Relaxed point defects in CoRbO2 (I-42d)

Each is one defect in a periodic cell, named by the atoms that it adds and removes. Nearby atoms may have rearranged, and its site needn't be the most stable one. Unless it was free, the lattice is the bulk crystal's, which may come from another functional.

One O vacancy (Co16O31Rb16), relaxed in r2SCAN:
63
Lattice="5.9154 5.9154 -7.2569 5.9154 5.9154 7.2569 5.9154 -5.9154 7.2569" pbc="T T T"
O 9.483 4.442 -2.732
O 8.226 7.404 -2.702
Rb 5.936 2.994 -1.816
Co 8.873 5.917 -1.813
O 10.364 6.58 -0.982
O 7.402 5.316 -0.894
Co 5.933 0.009 0.008
Rb 8.862 2.937 -0.013
Rb 2.979 2.953 -0.041
Co 5.912 5.908 0.008
Co 11.808 5.932 -0.024
Rb 8.87 8.87 0.008
O 11.104 4.43 0.75
O 6.565 1.478 0.908
O 5.292 4.42 0.898
O 12.421 7.393 0.907
O 11.105 10.356 1.064
Rb 8.864 0.02 1.828
Co 5.933 2.947 1.808
Rb 8.87 5.917 1.808
Co 11.808 8.854 1.839
Rb 2.98 0.004 1.857
Co 11.763 3.264 1.98
O 13.443 3.345 2.482
O 4.494 2.316 2.747
O 10.362 2.356 2.702
O 7.398 3.573 2.729
O 13.305 9.479 2.724
O 10.364 8.207 2.797
Rb 5.937 -0.039 3.631
Rb 11.804 0.017 3.63
Co 8.887 2.957 3.615
Co 8.873 8.871 3.628
Co 14.785 8.872 3.626
Co 2.995 2.918 3.651
Rb 11.848 5.974 3.712
O 9.482 -1.485 4.547
O 8.271 1.485 4.542
O 15.384 4.423 4.517
O 8.226 7.384 4.518
O 14.186 7.387 4.53
O 9.467 4.448 4.557
Rb 5.888 -2.976 5.442
Co 8.869 0 5.446
Rb 5.932 2.897 5.361
Co 8.911 5.954 5.422
Rb 11.809 2.952 5.496
Co 14.803 5.915 5.457
O 7.39 -0.607 6.348
O 13.314 5.299 6.344
O 10.411 6.556 6.325
O 10.348 0.605 6.36
O 16.279 6.516 6.369
O 7.53 5.529 6.593
Co 5.849 5.608 7.093
Rb 8.849 2.973 7.271
O 12.436 1.478 8.165
O 11.208 4.451 8.173
Rb 8.85 -0.016 9.058
Co 11.827 2.963 9.064
O 10.348 2.351 9.969
O 13.318 3.555 9.966
Rb 11.809 0.004 10.833
